Relaxed structures: Cmc21 BaZnF4(110) on Pmc21 ScAlN2(100) [wurtzite (11-20)]

2 cells of BaZnF4(110) on 3 of ScAlN2(100), with [001] along [010]; the film is strained by +2.6% and −0.9% in the plane and −0.8% along its normal. The learned potential PET-MAD placed the film on the substrate, for up to three pairs of terminations. DFT then relaxed up to 6 Å on each side of the interface, with the rest of the substrate held and the rest of the film rigid, and the same atoms of each slab alone.

The interface (36 Al, 20 Ba, 80 F, 72 N, 36 Sc and 20 Zn atoms), relaxed in r2SCAN+rVV10:
264
Lattice="0 5.9155 0 -14.8017 0 0 0 0 53.76" pbc="T T F"
Sc -12.368 1.011 7.077
Sc -7.434 1.011 7.077
Sc -2.5 1.011 7.077
Sc -9.901 4.91 7.078
Sc -4.967 4.91 7.078
Sc -0.033 4.91 7.078
N -10.26 0.983 7.212
N -5.326 0.983 7.212
N -0.392 0.983 7.212
N -12.723 4.938 7.212
N -7.79 4.938 7.212
N -2.856 4.938 7.212
N -12.85 2.125 8.714
N -7.916 2.125 8.714
N -2.982 2.125 8.714
N -10.38 3.794 8.714
N -5.446 3.794 8.714
N -0.512 3.794 8.714
Al -14.75 1.985 8.756
Al -9.816 1.985 8.756
Al -4.882 1.985 8.756
Al -12.28 3.933 8.756
Al -7.347 3.933 8.756
Al -2.413 3.933 8.756
Sc -12.347 1.039 10.417
Sc -7.414 1.039 10.417
Sc -2.48 1.039 10.417
N -10.181 1.086 10.443
N -5.247 1.086 10.443
N -0.313 1.086 10.443
N -12.648 4.832 10.443
N -7.714 4.832 10.443
N -2.78 4.832 10.443
Sc -9.878 4.878 10.419
Sc -4.944 4.878 10.419
Sc -0.01 4.878 10.419
Al -14.71 2.013 12.081
Al -9.776 2.013 12.081
Al -4.842 2.013 12.081
N -12.831 2.132 12.081
N -7.897 2.132 12.081
N -2.964 2.132 12.081
N -10.364 3.784 12.081
N -5.431 3.784 12.081
N -0.497 3.784 12.081
Al -12.243 3.903 12.081
Al -7.309 3.903 12.081
Al -2.375 3.903 12.081
Sc -12.338 1.038 13.741
Sc -7.404 1.038 13.741
Sc -2.47 1.038 13.741
N -10.176 1.085 13.741
N -5.242 1.085 13.741
N -0.308 1.085 13.741
N -12.643 4.83 13.741
N -7.709 4.83 13.741
N -2.775 4.83 13.741
Sc -9.871 4.878 13.741
Sc -4.937 4.878 13.741
Sc -0.003 4.878 13.741
Al -14.71 2.013 15.402
Al -9.776 2.013 15.402
Al -4.842 2.013 15.402
N -12.831 2.132 15.402
N -7.897 2.132 15.402
N -2.964 2.132 15.402
N -10.364 3.784 15.402
N -5.431 3.784 15.402
N -0.497 3.784 15.402
Al -12.243 3.903 15.402
Al -7.309 3.903 15.402
Al -2.375 3.903 15.402
Sc -12.338 1.038 17.063
Sc -7.404 1.038 17.063
Sc -2.47 1.038 17.063
N -10.176 1.085 17.063
N -5.242 1.085 17.063
N -0.308 1.085 17.063
N -12.643 4.83 17.063
N -7.709 4.83 17.063
N -2.775 4.83 17.063
Sc -9.871 4.878 17.063
Sc -4.937 4.878 17.063
Sc -0.003 4.878 17.063
Al -14.71 2.013 18.724
Al -9.776 2.013 18.724
Al -4.842 2.013 18.724
N -12.831 2.132 18.724
N -7.897 2.132 18.724
N -2.964 2.132 18.724
N -10.364 3.784 18.724
N -5.431 3.784 18.724
N -0.497 3.784 18.724
Al -12.243 3.903 18.724
Al -7.309 3.903 18.724
Al -2.375 3.903 18.724
Sc -12.338 1.038 20.385
Sc -7.404 1.038 20.385
Sc -2.47 1.038 20.385
N -10.176 1.085 20.385
N -5.242 1.085 20.385
N -0.308 1.085 20.385
N -12.643 4.83 20.385
N -7.709 4.83 20.385
N -2.775 4.83 20.385
Sc -9.871 4.878 20.385
Sc -4.937 4.878 20.385
Sc -0.003 4.878 20.385
Al -14.706 2.021 22.006
Al -9.775 2.023 22.035
Al -4.843 2.018 22.033
N -12.821 2.124 22.039
N -5.423 3.795 22.046
Al -12.239 3.899 22.03
Al -7.306 3.896 22.016
Al -2.378 3.893 22.034
N -7.888 2.114 22.068
N -2.959 2.114 22.064
N -10.354 3.804 22.073
N -0.488 3.804 22.072
N -0.337 1.076 23.606
N -7.731 4.833 23.632
Sc -12.328 1.011 23.703
Sc -7.428 1.02 23.741
N -10.172 1.09 23.691
N -5.279 1.092 23.675
N -12.678 4.819 23.669
N -2.775 4.82 23.687
Sc -4.938 4.895 23.725
Sc -0.031 4.895 23.748
Sc -2.494 1.027 23.77
Sc -9.881 4.881 23.788
Al -14.66 2.041 25.131
Al -4.813 2.107 25.216
Al -12.199 3.797 25.194
Al -2.426 3.806 25.239
Al -7.259 3.872 25.172
N -12.845 2.098 25.326
Al -9.82 2.104 25.25
N -3.001 2.084 25.434
N -7.964 2.172 25.417
N -0.567 3.729 25.43
N -5.445 3.814 25.358
N -10.393 3.825 25.468
F -0.292 0.907 26.425
F -7.71 4.988 26.486
F -12.856 4.695 26.609
F -5.46 1.206 26.654
F -10.178 1.221 26.779
F -2.78 4.658 26.764
Zn -7.547 1.357 27.06
Zn -0.111 4.504 27.085
Ba -12.645 1.021 27.762
Ba -5.225 4.857 27.867
Ba -2.145 1.903 28.133
F -7.035 2.861 28.35
Ba -9.516 4.002 28.308
F -14.215 3.084 28.39
F -8.034 0.304 28.616
F -0.361 5.677 28.604
F -3.428 0.11 29.191
F -4.271 2.958 29.293
F -11.799 4.9 29.366
F -11.213 2.267 29.561
Zn -12.866 3.267 30.03
F -5.889 0.826 30.13
Zn -5.986 2.721 30.193
F -13.634 1.354 30.298
F -6.797 4.412 30.477
Zn -0.442 0.128 30.672
Zn -7.75 0.236 30.703
F -8.173 2.126 30.748
F -1.586 1.694 30.84
F -14.08 4.477 30.808
F -9.402 5.14 30.95
F -1.871 4.81 31.195
Ba -3.886 0.357 31.721
Ba -11.715 0.308 31.781
F -12.449 3.064 32.057
F -5.048 3.064 32.057
F -14.52 0.126 32.663
F -7.119 0.126 32.663
Ba -8.05 3.368 32.937
Ba -0.649 3.368 32.937
F -10.168 1.923 33.561
F -2.768 1.923 33.561
F -10.576 4.729 33.672
F -3.175 4.729 33.672
Zn -11.669 3.151 34.014
Zn -4.268 3.151 34.014
F -12.523 1.252 34.25
F -5.122 1.252 34.25
F -13.248 4.234 34.478
F -5.847 4.234 34.478
Zn -14.116 0.197 34.717
Zn -6.715 0.197 34.717
F -7.815 1.805 35.046
F -0.414 1.805 35.046
F -8.213 4.918 35.172
F -0.812 4.918 35.172
Ba -10.341 0.41 35.791
Ba -2.94 0.41 35.791
F -11.271 3.064 36.068
F -3.87 3.064 36.068
F -13.341 0.126 36.674
F -5.941 0.126 36.674
Ba -14.273 3.368 36.948
Ba -6.872 3.368 36.948
F -8.99 1.923 37.572
F -1.589 1.923 37.572
F -9.398 4.729 37.683
F -1.997 4.729 37.683
Zn -10.491 3.151 38.024
Zn -3.09 3.151 38.024
F -11.345 1.252 38.261
F -3.944 1.252 38.261
F -12.07 4.234 38.489
F -4.669 4.234 38.489
Zn -12.938 0.197 38.727
Zn -5.537 0.197 38.727
F -14.038 1.805 39.057
F -6.637 1.805 39.057
F -14.435 4.918 39.182
F -7.034 4.918 39.182
Ba -9.163 0.41 39.801
Ba -1.762 0.41 39.801
F -10.093 3.064 40.079
F -2.692 3.064 40.079
F -12.163 0.126 40.684
F -4.763 0.126 40.684
Ba -13.115 3.372 40.983
Ba -5.714 3.372 40.983
F -7.803 1.952 41.632
F -0.402 1.952 41.632
F -8.258 4.759 41.737
F -0.857 4.759 41.737
Zn -9.361 3.155 42.001
Zn -1.96 3.155 42.001
F -10.165 1.255 42.208
F -2.764 1.255 42.208
F -11.004 4.139 42.448
F -3.603 4.139 42.448
Zn -11.724 0.199 42.77
Zn -4.323 0.199 42.77
F -12.798 1.819 43.213
F -5.398 1.819 43.213
F -13.296 4.961 43.226
F -5.895 4.961 43.226
Ba -8.023 0.438 43.867
Ba -0.622 0.438 43.867
F -9 3.067 44.054
F -1.599 3.067 44.054
F -10.781 5.829 44.532
F -3.38 5.829 44.532
Ba -12.05 3.528 45.059
Ba -4.65 3.528 45.059
F -14.336 2.011 45.775
F -6.935 2.011 45.775
F -14.513 4.758 45.801
F -7.112 4.758 45.801
Zn -8.319 3.307 45.925
Zn -0.918 3.307 45.925
F -10.008 3.26 46.671
F -2.607 3.26 46.671

The strained slab of Cmc21 BaZnF4(110) alone (20 Ba, 80 F and 20 Zn atoms), relaxed in r2SCAN+rVV10:
120
Lattice="0 5.9155 0 -14.8017 0 0 0 0 34.56" pbc="T T F"
F -14.626 0.322 7.012
F -7.224 0.314 7.013
Zn -8.914 0.362 7.743
Zn -1.513 0.364 7.743
F -10.125 1.806 7.876
F -2.726 1.807 7.877
F -10.288 4.978 7.91
F -2.886 4.979 7.909
Ba -12.579 0.547 8.616
Ba -5.177 0.546 8.616
F -13.816 2.898 9.12
F -6.415 2.896 9.119
F -8.226 0.112 9.612
F -0.824 0.111 9.611
Ba -9.191 3.398 9.799
Ba -1.792 3.399 9.8
F -11.314 1.999 10.44
F -3.913 1.998 10.441
F -11.803 4.764 10.455
F -4.401 4.762 10.454
Zn -12.892 3.15 10.89
Zn -5.491 3.148 10.89
F -13.607 1.167 11.181
F -6.207 1.167 11.181
F -14.449 4.214 11.45
F -7.047 4.214 11.449
Zn -7.851 0.198 11.654
Zn -0.449 0.198 11.654
F -8.947 1.807 11.911
F -1.546 1.808 11.91
F -9.41 4.917 12.025
F -2.01 4.918 12.025
Ba -11.509 0.408 12.673
Ba -4.109 0.407 12.673
F -12.455 3.066 12.968
F -5.054 3.066 12.968
F -14.525 0.128 13.574
F -7.125 0.128 13.574
Ba -8.056 3.37 13.848
Ba -0.655 3.37 13.848
F -10.174 1.925 14.472
F -2.773 1.925 14.472
F -10.582 4.731 14.583
F -3.181 4.731 14.583
Zn -11.675 3.153 14.924
Zn -4.274 3.153 14.924
F -12.529 1.253 15.161
F -5.128 1.253 15.161
F -13.254 4.236 15.389
F -5.853 4.236 15.389
Zn -14.122 0.198 15.627
Zn -6.721 0.198 15.627
F -7.821 1.807 15.957
F -0.42 1.807 15.957
F -8.219 4.92 16.082
F -0.818 4.92 16.082
Ba -10.347 0.412 16.701
Ba -2.946 0.412 16.701
F -11.277 3.066 16.979
F -3.876 3.066 16.979
F -13.347 0.128 17.584
F -5.947 0.128 17.584
Ba -14.279 3.37 17.858
Ba -6.878 3.37 17.858
F -8.996 1.925 18.483
F -1.595 1.925 18.483
F -9.404 4.731 18.593
F -2.003 4.731 18.593
Zn -10.497 3.153 18.935
Zn -3.096 3.153 18.935
F -11.351 1.253 19.171
F -3.95 1.253 19.171
F -12.076 4.236 19.4
F -4.675 4.236 19.4
Zn -12.944 0.198 19.638
Zn -5.543 0.198 19.638
F -14.044 1.807 19.968
F -6.643 1.807 19.968
F -14.441 4.92 20.093
F -7.04 4.92 20.093
Ba -9.169 0.412 20.712
Ba -1.768 0.412 20.712
F -10.099 3.066 20.989
F -2.698 3.066 20.989
F -12.169 0.128 21.595
F -4.769 0.128 21.595
Ba -13.121 3.374 21.894
Ba -5.72 3.374 21.894
F -7.809 1.954 22.543
F -0.408 1.954 22.543
F -8.264 4.761 22.648
F -0.863 4.761 22.648
Zn -9.367 3.156 22.912
Zn -1.966 3.156 22.912
F -10.171 1.257 23.119
F -2.77 1.257 23.119
F -11.009 4.141 23.358
F -3.609 4.141 23.358
Zn -11.73 0.201 23.681
Zn -4.329 0.201 23.681
F -12.804 1.821 24.123
F -5.404 1.821 24.123
F -13.302 4.963 24.137
F -5.901 4.963 24.137
Ba -8.029 0.44 24.778
Ba -0.628 0.44 24.778
F -9.006 3.069 24.965
F -1.605 3.069 24.965
F -10.787 5.831 25.443
F -3.386 5.831 25.443
Ba -12.056 3.53 25.97
Ba -4.656 3.53 25.97
F -14.342 2.013 26.686
F -6.941 2.013 26.686
F -14.519 4.759 26.712
F -7.118 4.759 26.712
Zn -8.325 3.309 26.836
Zn -0.924 3.309 26.836
F -10.014 3.262 27.581
F -2.613 3.262 27.581

The interface (36 Al, 20 Ba, 80 F, 72 N, 36 Sc and 20 Zn atoms), relaxed in r2SCAN+rVV10:
264
Lattice="0 5.9155 0 -14.8017 0 0 0 0 53.76" pbc="T T F"
N -12.884 2.082 6.731
N -7.95 2.082 6.731
N -3.016 2.082 6.731
N -10.417 3.836 6.731
N -5.483 3.836 6.731
N -0.549 3.836 6.731
Al -14.636 2.229 7.04
Al -9.702 2.229 7.04
Al -4.768 2.229 7.04
Al -12.168 3.689 7.04
Al -7.235 3.689 7.04
Al -2.301 3.689 7.04
Sc -12.347 1.004 8.348
Sc -7.413 1.004 8.348
Sc -2.479 1.004 8.348
Sc -9.879 4.914 8.35
Sc -4.945 4.914 8.35
Sc -0.011 4.914 8.35
N -10.203 1.103 8.435
N -5.269 1.103 8.435
N -0.335 1.103 8.435
N -12.669 4.816 8.435
N -7.736 4.816 8.435
N -2.802 4.816 8.435
N -12.831 2.114 10.038
N -7.897 2.114 10.038
N -2.963 2.114 10.038
N -10.364 3.802 10.037
N -5.431 3.802 10.037
N -0.497 3.802 10.037
Al -14.714 2.025 10.089
Al -9.78 2.025 10.089
Al -4.846 2.025 10.089
Al -12.247 3.891 10.089
Al -7.314 3.891 10.089
Al -2.38 3.891 10.089
Sc -12.338 1.038 11.717
Sc -7.404 1.038 11.717
Sc -2.47 1.038 11.717
N -10.176 1.085 11.717
N -5.242 1.085 11.717
N -0.308 1.085 11.717
N -12.643 4.83 11.717
N -7.709 4.83 11.717
N -2.775 4.83 11.717
Sc -9.871 4.878 11.717
Sc -4.937 4.878 11.717
Sc -0.003 4.878 11.717
Al -14.71 2.013 13.377
Al -9.776 2.013 13.377
Al -4.842 2.013 13.377
N -12.831 2.132 13.377
N -7.897 2.132 13.377
N -2.964 2.132 13.377
N -10.364 3.784 13.377
N -5.431 3.784 13.377
N -0.497 3.784 13.377
Al -12.243 3.903 13.377
Al -7.309 3.903 13.377
Al -2.375 3.903 13.377
Sc -12.338 1.038 15.038
Sc -7.404 1.038 15.038
Sc -2.47 1.038 15.038
N -10.176 1.085 15.038
N -5.242 1.085 15.038
N -0.308 1.085 15.038
N -12.643 4.83 15.038
N -7.709 4.83 15.038
N -2.775 4.83 15.038
Sc -9.871 4.878 15.038
Sc -4.937 4.878 15.038
Sc -0.003 4.878 15.038
Al -14.71 2.013 16.699
Al -9.776 2.013 16.699
Al -4.842 2.013 16.699
N -12.831 2.132 16.699
N -7.897 2.132 16.699
N -2.964 2.132 16.699
N -10.364 3.784 16.699
N -5.431 3.784 16.699
N -0.497 3.784 16.699
Al -12.243 3.903 16.699
Al -7.309 3.903 16.699
Al -2.375 3.903 16.699
Sc -12.338 1.038 18.36
Sc -7.404 1.038 18.36
Sc -2.47 1.038 18.36
N -10.176 1.085 18.36
N -5.242 1.085 18.36
N -0.308 1.085 18.36
N -12.643 4.83 18.36
N -7.709 4.83 18.36
N -2.775 4.83 18.36
Sc -9.871 4.878 18.36
Sc -4.937 4.878 18.36
Sc -0.003 4.878 18.36
Al -14.71 2.013 20.021
Al -9.776 2.013 20.021
Al -4.842 2.013 20.021
N -12.831 2.132 20.021
N -7.897 2.132 20.021
N -2.964 2.132 20.021
N -10.364 3.784 20.021
N -5.431 3.784 20.021
N -0.497 3.784 20.021
Al -12.243 3.903 20.021
Al -7.309 3.903 20.021
Al -2.375 3.903 20.021
N -5.243 1.08 21.643
N -12.65 4.84 21.636
Sc -12.358 1.045 21.706
Sc -7.403 1.046 21.695
Sc -2.478 1.023 21.673
N -10.193 1.096 21.697
N -0.315 1.08 21.659
N -7.708 4.838 21.663
N -2.792 4.819 21.693
Sc -9.864 4.895 21.67
Sc -4.967 4.87 21.706
Sc -0.006 4.875 21.685
Al -14.728 2.004 23.322
Al -9.8 2.048 23.34
Al -4.845 1.976 23.315
Al -12.233 3.948 23.295
Al -7.345 3.909 23.341
Al -2.389 3.868 23.33
N -7.927 2.122 23.377
N -2.946 2.079 23.386
N -12.838 2.173 23.369
N -10.345 3.838 23.371
N -5.451 3.751 23.372
N -0.513 3.787 23.365
N -5.293 0.934 24.805
N -12.628 5.003 24.797
N -0.31 0.988 24.895
N -7.764 4.903 24.916
Sc -2.422 0.933 24.998
Sc -7.341 0.998 24.992
N -10.302 1.144 24.994
N -2.892 4.79 24.959
Sc -14.678 4.892 24.969
Sc -5.063 4.885 25.038
Sc -9.902 4.975 25.012
Sc -12.485 1.067 25.062
Zn -10.09 2.078 26.632
Zn -2.688 3.841 26.584
F -0.597 4.12 26.684
F -8.029 1.642 26.799
F -2.634 1.771 26.852
F -10.087 4.091 26.86
F -12.422 1.491 27.142
F -4.971 4.504 27.101
Ba -7.301 3.698 27.887
Ba -14.798 2.2 28.026
F -2.736 3.628 28.536
F -1.033 5.871 28.575
F -10.068 2.282 28.656
F -8.538 5.7 28.674
Ba -3.697 0.167 29.02
Ba -11.166 5.8 29.042
F -13.301 4.343 29.53
F -6.249 1.61 29.622
F -5.819 4.776 29.829
F -13.502 1.141 29.953
Zn -7.328 0.052 30.229
Zn -14.796 5.58 30.23
F -0.722 3.723 30.493
F -8.176 3.826 30.466
F -1.488 1.055 30.758
F -8.843 0.989 30.935
Zn -9.742 2.755 30.877
Zn -2.374 2.881 31.021
F -3.917 1.707 31.231
F -10.899 4.32 31.171
F -3.406 4.515 31.183
F -11.256 1.548 31.283
Ba -13.342 2.968 31.938
Ba -6.085 3.047 31.944
F -14.342 5.681 32.271
F -6.941 5.681 32.271
F -9.012 2.743 32.877
F -1.611 2.743 32.877
Ba -9.944 0.07 33.151
Ba -2.543 0.07 33.151
F -12.062 4.54 33.775
F -4.661 4.54 33.775
F -12.47 1.431 33.886
F -5.069 1.431 33.886
Zn -13.562 5.768 34.227
Zn -6.161 5.768 34.227
F -14.416 3.869 34.464
F -7.015 3.869 34.464
F -7.74 0.936 34.692
F -0.339 0.936 34.692
Zn -8.608 2.814 34.931
Zn -1.208 2.814 34.931
F -9.708 4.422 35.26
F -2.307 4.422 35.26
F -10.106 1.619 35.386
F -2.705 1.619 35.386
Ba -12.234 3.027 36.005
Ba -4.833 3.027 36.005
F -13.164 5.681 36.282
F -5.763 5.681 36.282
F -7.834 2.743 36.888
F -0.433 2.743 36.888
Ba -8.766 0.07 37.162
Ba -1.365 0.07 37.162
F -10.884 4.54 37.786
F -3.483 4.54 37.786
F -11.291 1.431 37.897
F -3.891 1.431 37.897
Zn -12.384 5.768 38.238
Zn -4.983 5.768 38.238
F -13.238 3.869 38.474
F -5.837 3.869 38.474
F -13.963 0.936 38.703
F -6.562 0.936 38.703
Zn -7.43 2.814 38.941
Zn -0.03 2.814 38.941
F -8.53 4.422 39.271
F -1.129 4.422 39.271
F -8.928 1.619 39.396
F -1.527 1.619 39.396
Ba -11.056 3.027 40.015
Ba -3.655 3.027 40.015
F -11.986 5.681 40.293
F -4.585 5.681 40.293
F -14.057 2.743 40.898
F -6.656 2.743 40.898
Ba -7.608 0.074 41.197
Ba -0.207 0.074 41.197
F -9.697 4.569 41.846
F -2.296 4.569 41.846
F -10.151 1.46 41.951
F -2.751 1.46 41.951
Zn -11.254 5.772 42.215
Zn -3.853 5.772 42.215
F -12.059 3.872 42.422
F -4.658 3.872 42.422
F -12.897 0.84 42.662
F -5.496 0.84 42.662
Zn -13.617 2.816 42.984
Zn -6.216 2.816 42.984
F -7.788 1.663 43.44
F -0.387 1.663 43.44
F -14.692 4.436 43.427
F -7.291 4.436 43.427
Ba -9.916 3.055 44.081
Ba -2.516 3.055 44.081
F -10.894 5.684 44.268
F -3.493 5.684 44.268
F -12.674 2.531 44.746
F -5.273 2.531 44.746
Ba -13.944 0.23 45.273
Ba -6.543 0.23 45.273
F -9.005 1.459 46.016
F -1.605 1.459 46.016
F -8.829 4.628 45.989
F -1.428 4.628 45.989
Zn -10.212 0.008 46.139
Zn -2.811 0.008 46.139
F -11.901 5.877 46.885
F -4.5 5.877 46.885

The interface (36 Al, 20 Ba, 80 F, 72 N, 36 Sc and 20 Zn atoms), relaxed in r2SCAN+rVV10:
264
Lattice="0 5.9155 0 -14.8017 0 0 0 0 53.76" pbc="T T F"
N -12.884 2.082 7.181
N -7.95 2.082 7.181
N -3.016 2.082 7.181
N -10.417 3.836 7.181
N -5.483 3.836 7.181
N -0.549 3.836 7.181
Al -14.636 2.229 7.49
Al -9.702 2.229 7.49
Al -4.768 2.229 7.49
Al -12.168 3.689 7.49
Al -7.235 3.689 7.49
Al -2.301 3.689 7.49
Sc -12.347 1.004 8.798
Sc -7.413 1.004 8.798
Sc -2.479 1.004 8.798
Sc -9.879 4.914 8.799
Sc -4.945 4.914 8.799
Sc -0.011 4.914 8.799
N -10.203 1.103 8.885
N -5.269 1.103 8.885
N -0.335 1.103 8.885
N -12.669 4.816 8.884
N -7.736 4.816 8.884
N -2.802 4.816 8.884
Al -14.714 2.025 10.539
Al -9.78 2.025 10.539
Al -4.846 2.025 10.539
N -12.831 2.114 10.488
N -7.897 2.114 10.488
N -2.963 2.114 10.488
N -10.364 3.802 10.487
N -5.431 3.802 10.487
N -0.497 3.802 10.487
Al -12.247 3.891 10.539
Al -7.314 3.891 10.539
Al -2.38 3.891 10.539
Sc -12.338 1.038 12.166
Sc -7.404 1.038 12.166
Sc -2.47 1.038 12.166
N -10.176 1.085 12.166
N -5.242 1.085 12.166
N -0.308 1.085 12.166
N -12.643 4.83 12.166
N -7.709 4.83 12.166
N -2.775 4.83 12.166
Sc -9.871 4.878 12.166
Sc -4.937 4.878 12.166
Sc -0.003 4.878 12.166
Al -14.71 2.013 13.827
Al -9.776 2.013 13.827
Al -4.842 2.013 13.827
N -12.831 2.132 13.827
N -7.897 2.132 13.827
N -2.964 2.132 13.827
N -10.364 3.784 13.827
N -5.431 3.784 13.827
N -0.497 3.784 13.827
Al -12.243 3.903 13.827
Al -7.309 3.903 13.827
Al -2.375 3.903 13.827
Sc -12.338 1.038 15.488
Sc -7.404 1.038 15.488
Sc -2.47 1.038 15.488
N -10.176 1.085 15.488
N -5.242 1.085 15.488
N -0.308 1.085 15.488
N -12.643 4.83 15.488
N -7.709 4.83 15.488
N -2.775 4.83 15.488
Sc -9.871 4.878 15.488
Sc -4.937 4.878 15.488
Sc -0.003 4.878 15.488
Al -14.71 2.013 17.149
Al -9.776 2.013 17.149
Al -4.842 2.013 17.149
N -12.831 2.132 17.149
N -7.897 2.132 17.149
N -2.964 2.132 17.149
N -10.364 3.784 17.149
N -5.431 3.784 17.149
N -0.497 3.784 17.149
Al -12.243 3.903 17.149
Al -7.309 3.903 17.149
Al -2.375 3.903 17.149
Sc -12.338 1.038 18.81
Sc -7.404 1.038 18.81
Sc -2.47 1.038 18.81
N -10.176 1.085 18.81
N -5.242 1.085 18.81
N -0.308 1.085 18.81
N -12.643 4.83 18.81
N -7.709 4.83 18.81
N -2.775 4.83 18.81
Sc -9.871 4.878 18.81
Sc -4.937 4.878 18.81
Sc -0.003 4.878 18.81
Al -14.71 2.013 20.471
Al -9.776 2.013 20.471
Al -4.842 2.013 20.471
N -12.831 2.132 20.471
N -7.897 2.132 20.471
N -2.964 2.132 20.471
N -10.364 3.784 20.471
N -5.431 3.784 20.471
N -0.497 3.784 20.471
Al -12.243 3.903 20.471
Al -7.309 3.903 20.471
Al -2.375 3.903 20.471
N -10.232 1.039 22.035
Sc -12.382 1.011 22.13
Sc -7.381 1.016 22.111
N -5.227 1.109 22.125
N -0.299 1.104 22.129
N -12.646 4.79 22.141
N -7.736 4.827 22.104
Sc -4.92 4.907 22.105
N -2.767 4.872 22.107
Sc -0.025 4.881 22.139
Sc -2.48 1.086 22.188
Sc -9.899 4.849 22.187
Al -9.781 1.903 23.655
N -7.923 2.117 23.738
Al -7.294 3.882 23.733
Al -14.69 2.042 23.8
Al -4.911 2.079 23.787
Al -12.248 3.829 23.801
N -0.539 3.828 23.836
N -5.409 3.877 23.793
Al -2.426 3.978 23.782
N -12.79 2.034 23.902
N -3.014 2.19 23.891
N -10.36 3.666 23.867
N -9.989 0.649 25.107
N -0.403 1.143 25.343
N -5.577 1.208 25.317
N -12.773 4.791 25.32
N -2.91 5.092 25.309
Sc -12.025 0.723 25.378
Sc -7.759 0.924 25.419
N -7.612 4.781 25.375
Sc -0.004 5.093 25.389
Sc -5.18 5.205 25.394
Sc -2.41 1.232 25.58
Sc -9.705 4.568 25.57
Zn -2.52 4.314 26.972
F -3.094 2.417 27.231
F -10.451 3.592 27.439
F -0.539 4.536 27.354
F -12.039 0.706 27.463
F -7.941 1.439 27.519
Ba -5.738 2.712 27.502
Ba -13.519 2.801 27.491
F -4.963 5.216 27.533
F -0.607 1.516 28.397
F -7.921 4.017 28.516
Zn -9.22 2.609 28.567
F -2.667 4.812 28.899
F -9.944 0.85 29.087
Zn -11.681 0.049 29.319
Zn -4.336 5.575 29.426
F -12.867 4.479 29.512
F -5.406 1.229 29.621
F -12.881 1.49 29.812
F -5.581 4.197 29.947
Ba -0.575 0.074 30.305
Ba -7.862 5.747 30.39
F -9.024 2.755 30.651
F -1.647 2.513 30.911
F -10.924 5.527 31.252
F -3.552 5.756 31.293
Ba -4.236 2.757 31.585
Ba -11.925 2.996 31.637
F -6.598 1.516 32.131
F -14.347 4.278 32.227
F -13.975 1.481 32.26
F -7.045 4.314 32.346
Zn -8.09 2.694 32.66
Zn -0.689 2.694 32.66
F -8.944 0.795 32.897
F -1.543 0.795 32.897
F -9.669 3.777 33.125
F -2.268 3.777 33.125
Zn -10.537 5.655 33.364
Zn -3.136 5.655 33.364
F -11.637 1.348 33.693
F -4.236 1.348 33.693
F -12.034 4.461 33.819
F -4.633 4.461 33.819
Ba -14.163 5.869 34.438
Ba -6.762 5.869 34.438
F -7.692 2.607 34.715
F -0.291 2.607 34.715
F -9.762 5.585 35.321
F -2.362 5.585 35.321
Ba -10.694 2.911 35.595
Ba -3.293 2.911 35.595
F -12.812 1.467 36.219
F -5.411 1.467 36.219
F -13.22 4.272 36.33
F -5.819 4.272 36.33
Zn -14.312 2.694 36.671
Zn -6.912 2.694 36.671
F -7.766 0.795 36.907
F -0.365 0.795 36.907
F -8.491 3.777 37.136
F -1.09 3.777 37.136
Zn -9.359 5.655 37.374
Zn -1.958 5.655 37.374
F -10.459 1.348 37.704
F -3.058 1.348 37.704
F -10.856 4.461 37.829
F -3.455 4.461 37.829
Ba -12.985 5.869 38.448
Ba -5.584 5.869 38.448
F -13.915 2.607 38.726
F -6.514 2.607 38.726
F -8.585 5.585 39.331
F -1.184 5.585 39.331
Ba -9.516 2.911 39.605
Ba -2.115 2.911 39.605
F -11.634 1.467 40.23
F -4.233 1.467 40.23
F -12.042 4.272 40.34
F -4.641 4.272 40.34
Zn -13.134 2.694 40.682
Zn -5.734 2.694 40.682
F -13.988 0.795 40.918
F -6.588 0.795 40.918
F -14.713 3.777 41.147
F -7.312 3.777 41.147
Zn -8.181 5.655 41.385
Zn -0.78 5.655 41.385
F -9.224 1.367 41.722
F -1.823 1.367 41.722
F -9.675 4.453 41.844
F -2.274 4.453 41.844
Ba -11.831 5.855 42.452
Ba -4.43 5.855 42.452
F -12.774 2.559 42.793
F -5.373 2.559 42.793
F -14.784 5.62 43.305
F -7.383 5.62 43.305
Ba -8.318 2.92 43.716
Ba -0.917 2.92 43.716
F -10.49 1.478 44.139
F -3.089 1.478 44.139
F -10.788 4.338 44.348
F -3.387 4.338 44.348
Zn -11.944 2.74 44.767
Zn -4.543 2.74 44.767
F -12.789 0.748 45.137
F -5.388 0.748 45.137
F -13.458 3.93 45.075
F -6.057 3.93 45.075
Zn -14.443 5.651 45.272
Zn -7.042 5.651 45.272
F -8.159 1.238 45.776
F -0.758 1.238 45.776
F -8.446 4.492 45.952
F -1.045 4.492 45.952
Ba -10.454 0.077 46.319
Ba -3.053 0.077 46.319
F -11.217 2.579 46.582
F -3.816 2.579 46.582
